Relaxed crystal structures

BaMgTiO4 (I-4), relaxed in r2SCAN:
{"group": "I-4", "cell": {"a": 5.654, "c": 7.419}, "sites": [["Ti", "2a", 0, 0, 0], ["Mg", "2c", 0, 0.5, 0.25], ["Ba", "2b", 0, 0, 0.5], ["O", "8g", 0.1406, 0.2261, 0.1374]]}

BaCaTiO4 (I-4), relaxed in r2SCAN:
{"group": "I-4", "cell": {"a": 6.006, "c": 6.979}, "sites": [["Ti", "2a", 0, 0, 0], ["Ca", "2c", 0, 0.5, 0.25], ["Ba", "2b", 0, 0, 0.5], ["O", "8g", 0.159, 0.192, 0.1487]]}

CaO (F-43m), no spin, relaxed in r2SCAN:
{"group": "F-43m", "cell": {"a": 5.208}, "sites": [["Ca", "4a", 0, 0, 0], ["O", "4c", 0.25, 0.25, 0.25]]}

ZrTiO4 (I41/amd), no spin, relaxed in r2SCAN:
{"group": "I4_1/amd", "origin": 2, "cell": {"a": 6.795, "c": 6.395}, "sites": [["Zr", "4a", 0, 0.75, 0.125], ["Ti", "4b", 0, 0.25, 0.375], ["O", "16h", 0, 0.0564, 0.1835]]}

ThTiO4 (P2/c), relaxed in r2SCAN:
{"group": "P2/c", "cell": {"a": 5.113, "b": 5.554, "c": 5.41, "beta": 97.21}, "sites": [["Th", "2e", 0, 0.7609, 0.25], ["Ti", "2f", 0.5, 0.315, 0.25], ["O", "4g", 0.2693, 0.4387, 0.4871], ["O", "4g", 0.2531, 0.0952, 0.1116]]}
